Relaxed surfaces of TaCsBr6 (R-3)

Miller indices refer to the conventional cell with roughly a = 10.0 Å, c = 9.6 Å. A slab's termination, or an adsorbate's site, needn't be the most stable one. Unless it was free, the lattice is the bulk crystal's, which may come from another functional.

A (21-31) slab (48 Br, 8 Cs and 8 Ta atoms), relaxed in r2SCAN+rVV10:
64
Lattice="13.023 0 0 -3.2028 13.1272 0 0 0 28.6652" pbc="T T F"
Br 7.526 1.717 8.217
Br 1.269 13.021 8.194
Br 0.976 1.703 8.333
Br 4.365 11.265 8.349
Br 7.787 12.959 8.284
Br -2.106 11.229 8.373
Cs 10.748 3.438 8.496
Ta 3.228 13.097 9.675
Ta 9.812 13.004 9.752
Br 5.406 1.749 11.098
Br 8.482 0.007 11.218
Br 2.181 3.884 11.241
Br -0.905 5.68 11.167
Br 5.599 5.67 11.227
Br 8.77 11.23 11.222
Br 2.226 11.31 11.184
Br 11.942 1.628 11.251
Br 8.639 3.828 11.334
Br 8.661 7.428 11.273
Br 2.148 7.462 11.291
Br -1.187 13.077 11.257
Cs -1.035 9.437 11.45
Cs 5.431 9.483 11.376
Ta 1.137 5.602 12.69
Ta 7.579 5.643 12.734
Br 0.053 3.831 14.095
Br 6.551 3.872 14.179
Br 3.146 5.615 14.189
Br 9.645 5.642 14.189
Br 0.059 7.361 14.169
Br 6.584 7.433 14.195
Cs 3.294 1.885 14.296
Cs 9.729 1.892 14.369
Br 3.237 9.471 14.47
Br 9.762 9.543 14.497
Br 0.175 11.262 14.476
Br 6.674 11.289 14.477
Br 3.27 13.032 14.486
Br 9.767 13.073 14.571
Ta 2.241 11.261 15.931
Ta 8.683 11.302 15.975
Cs 10.856 7.468 17.216
Cs 4.389 7.421 17.289
Br 1.181 13.077 17.331
Br 1.081 2.149 17.414
Br 4.541 3.77 17.447
Br 11.007 3.827 17.409
Br 1.05 5.674 17.443
Br 7.672 9.442 17.374
Br 1.159 9.476 17.392
Br 4.221 11.234 17.438
Br 7.639 13.021 17.425
Br 7.594 5.594 17.481
Br -2.298 11.225 17.498
Br 7.617 2.028 17.567
Ta 0.008 3.9 18.913
Ta 6.592 3.807 18.99
Cs 2.275 0.339 20.169
Br 12.047 2.074 20.332
Br 5.455 5.639 20.317
Br -1.097 5.675 20.293
Br 5.497 2.06 20.449
Br 2.033 3.945 20.381
Br 8.552 3.883 20.472

A (3-2-12) slab (24 Br, 4 Cs and 4 Ta atoms), relaxed in r2SCAN+rVV10 with the first 16 atoms held:
32
Lattice="8.3926 0 0 -1.7114 11.7742 0 0 0 29.3841" pbc="T T F"
Br -1.684 11.72 13.224
Br 1.728 5.162 13.312
Br 4.889 6.816 13.33
Cs 3.341 1.676 13.364
Ta 2.485 7.563 13.364
Br 0.081 8.31 13.397
Br 3.241 9.964 13.416
Br 6.653 3.406 13.503
Br 2.513 7.509 15.881
Br 5.925 0.952 15.968
Br 0.693 2.605 15.987
Ta 6.681 3.352 16.02
Cs 5.826 9.239 16.02
Br 4.277 4.099 16.054
Br 7.438 5.753 16.073
Br 0.746 10.969 16.16
Br 8.36 0.162 8.2
Br 5.916 9.412 10.616
Ta 8.389 0.018 10.664
Br 0.69 11.092 10.661
Br 6.014 0.851 10.77
Br 0.802 2.472 10.795
Br 2.457 7.593 10.847
Cs 7.514 5.9 10.892
Br 6.709 3.322 18.537
Cs 1.652 5.015 18.492
Br -0.028 8.443 18.589
Br 3.152 10.064 18.614
Ta 0.777 10.897 18.721
Br -1.628 11.598 18.723
Br 3.251 1.504 18.768
Br 0.806 10.753 21.184

A (12-32) slab (24 Br, 4 Cs and 4 Ta atoms), relaxed in r2SCAN+rVV10 with the first 16 atoms held:
32
Lattice="8.3926 0 0 1.7114 11.7742 0 0 0 28.7288" pbc="T T F"
Br 2.457 3.154 12.001
Br 4.889 0.567 12.347
Br 9.149 9.409 12.569
Ta 2.485 0.859 13.036
Cs 3.341 6.746 13.036
Br 5.925 4.083 13.503
Br 8.474 1.15 13.725
Br 4.224 10.338 14.071
Br 6.653 7.365 14.658
Br 9.085 4.778 15.004
Br 3.241 1.845 15.225
Ta 6.681 5.07 15.693
Cs 7.537 10.957 15.693
Br 1.728 8.294 16.16
Br 4.277 5.361 16.382
Br 6.709 2.775 16.728
Br 7.661 7.417 8.189
Br 8.372 10.729 9.327
Br 2.416 8.129 9.717
Ta 8.386 8.43 10.33
Cs 7.514 2.509 10.566
Br 3.464 11.673 10.851
Br 6.015 8.678 11.084
Br 8.446 6.097 11.407
Br 2.432 11.605 17.322
Br 4.863 9.025 17.645
Br 7.413 6.03 17.877
Cs 1.652 3.419 18.163
Ta 2.491 9.273 18.398
Br 8.461 9.574 19.012
Br 2.506 6.974 19.401
Br 3.216 10.285 20.54

A (10-11) slab (36 Br, 6 Cs and 6 Ta atoms), relaxed in r2SCAN+rVV10 with the first 26 atoms held:
48
Lattice="6.5115 0 0 2.2058 12.8348 0 0 0 35.2277" pbc="T T F"
Br 2.019 0.712 12.656
Br 3.122 7.13 12.656
Br 6.571 5.501 13.431
Br 7.673 11.919 13.431
Cs 3.256 3.863 14.473
Cs 4.359 10.28 14.473
Br 6.452 2.225 15.514
Br 7.555 8.642 15.514
Br 3.39 0.596 16.289
Br 4.493 7.014 16.289
Br 1.08 5.492 17.187
Br 2.183 11.909 17.187
Ta 5.409 1.309 17.614
Ta 6.511 7.726 17.614
Br 4.329 3.543 18.041
Br 5.432 9.96 18.041
Br 0.916 2.021 18.939
Br 2.019 8.438 18.939
Br 4.365 0.392 19.714
Br 5.468 6.81 19.714
Cs 2.153 5.172 20.755
Cs 3.256 11.589 20.755
Br 5.35 3.533 21.796
Br 6.452 9.951 21.796
Br 2.287 1.905 22.571
Br 3.39 8.322 22.571
Cs 4.248 2.642 8.639
Br 0.989 0.987 9.186
Br 2.177 7.264 9.231
Br 5.595 5.707 9.997
Br 6.707 12.14 10.007
Br 3.311 10.643 10.854
Br 2.149 4.16 10.983
Ta 7.597 6.473 11.318
Ta 2.204 12.801 11.351
Br 6.535 8.669 11.737
Br 5.475 2.23 11.849
Br 5.342 0.387 23.379
Br 6.488 6.783 23.491
Ta 4.308 2.651 23.876
Ta 5.426 8.979 23.91
Br 4.363 11.292 24.245
Br 3.201 4.809 24.374
Br 6.316 3.312 25.221
Br 7.428 9.745 25.231
Br 3.316 1.63 26.042
Br 4.334 8.188 25.997
Cs 2.264 12.81 26.588

A (01-12) slab (18 Br, 3 Cs and 3 Ta atoms), relaxed in r2SCAN+rVV10 with the first 10 atoms held:
24
Lattice="6.5115 0 0 0 9.958 0 0 0 28.8921" pbc="T T F"
Br 6.452 4.365 12.239
Br 5.468 0.614 12.605
Br 4.329 6.982 13.368
Br 3.39 3.59 13.867
Cs 2.153 0 14.446
Ta 5.409 4.979 14.446
Br 0.916 6.368 15.025
Br 6.488 2.976 15.524
Br 5.35 9.344 16.288
Br 4.365 5.593 16.653
Br 1.058 9.377 8.205
Br 5.42 2.047 9.315
Br 4.489 8.574 9.814
Ta 6.485 0.019 10.346
Cs 3.197 4.994 10.53
Br 2.002 1.412 10.994
Br 1.079 7.976 11.478
Br 3.227 1.982 17.414
Br 2.304 8.546 17.898
Cs 1.108 4.964 18.362
Ta 4.332 9.939 18.546
Br 6.329 1.384 19.078
Br 5.397 7.911 19.577
Br 3.248 0.581 20.687

A (3-1-21) slab (24 Br, 4 Cs and 4 Ta atoms), relaxed in r2SCAN+rVV10 with the first 11 atoms held:
32
Lattice="6.5115 0 0 3.2028 13.1272 0 0 0 30.1177" pbc="T T F"
Br 5.35 5.217 13.254
Ta 4.306 7.492 13.523
Br 3.262 9.768 13.792
Br 4.329 1.62 14.333
Br 2.287 6.43 14.589
Cs 6.459 11.239 15.059
Br 0.916 2.92 15.529
Br 5.385 7.73 15.785
Br 3.144 12.71 16.325
Ta 5.409 1.858 16.595
Br 4.365 4.133 16.864
Br 8.547 12.886 8.296
Br 1.959 1.096 9.409
Br 4.284 10.888 10.265
Ta 9.699 13.072 10.439
Br 5.467 2.314 10.818
Br 3.213 7.258 11.296
Br 7.722 12.113 11.661
Cs 2.16 3.678 11.881
Br 6.309 8.543 12.492
Br 1.112 0.293 12.783
Br 8.652 9.082 17.469
Br 3.382 0.799 17.687
Cs 7.538 5.652 17.87
Br 5.224 10.233 18.61
Br 6.464 2.149 18.951
Br 4.228 6.942 19.508
Ta 3.19 9.22 19.716
Br 8.662 11.552 20.003
Br 7.714 8.188 20.81
Cs 5.346 12.939 20.792
Br 4.305 9.581 21.969

A (0001) slab (48 Br, 8 Cs and 8 Ta atoms), relaxed in r2SCAN+rVV10 with the first 18 atoms held:
64
Lattice="9.958 0 0 0 17.2478 0 0 0 28.6082" pbc="T T F"
Ta 0 0 12.776
Ta 4.979 8.624 12.776
Br 0.614 1.958 14.234
Br 6.368 7.113 14.234
Br 2.976 8.177 14.234
Br 5.593 10.582 14.234
Br 1.389 15.737 14.234
Br 7.955 16.801 14.234
Cs 0 5.749 14.304
Cs 4.979 14.373 14.304
Br 4.365 0.917 14.374
Br 6.982 3.322 14.374
Br 3.59 4.385 14.374
Br 9.344 9.541 14.374
Br 2.003 11.946 14.374
Br 8.569 13.009 14.374
Ta 4.979 2.875 15.833
Ta 0 11.499 15.833
Br 4.372 12.609 8.094
Br 9.297 3.659 8.245
Br 2.029 6.019 8.227
Br 8.581 7.163 8.216
Br 7.019 15.01 8.191
Br 3.62 16.106 8.204
Cs 0.049 0.032 8.376
Ta 0.015 5.697 9.621
Ta 4.98 14.464 9.597
Br 6.364 12.945 11.044
Br 0.634 7.631 11.118
Br 2.973 14 11.052
Br 5.575 16.402 11.145
Br 1.382 4.168 11.163
Br 7.981 5.233 11.154
Br 2.017 0.461 11.334
Br 8.556 1.498 11.322
Cs 4.968 2.979 11.291
Br 4.369 6.678 11.327
Br 6.98 9.075 11.334
Br 3.595 10.144 11.333
Cs 0.012 11.397 11.349
Br 9.358 15.274 11.317
Br 6.381 1.376 17.287
Br 2.962 2.414 17.275
Br 5.58 4.848 17.292
Cs 4.967 8.726 17.259
Br 1.384 9.978 17.275
Br 7.957 11.047 17.274
Br 0.61 13.444 17.281
Cs 0.011 17.143 17.317
Br 3.597 15.955 17.445
Br 9.362 3.721 17.463
Br 4.345 12.492 17.49
Br 6.956 14.89 17.454
Br 2.006 6.123 17.557
Br 8.573 7.178 17.564
Ta -0.001 5.658 19.011
Ta 4.964 14.425 18.987
Cs 4.93 2.843 20.233
Br 1.359 4.017 20.405
Br 7.918 5.113 20.417
Br 6.356 12.959 20.392
Br 2.95 14.103 20.381
Br 5.64 16.463 20.364
Br 0.607 7.513 20.514
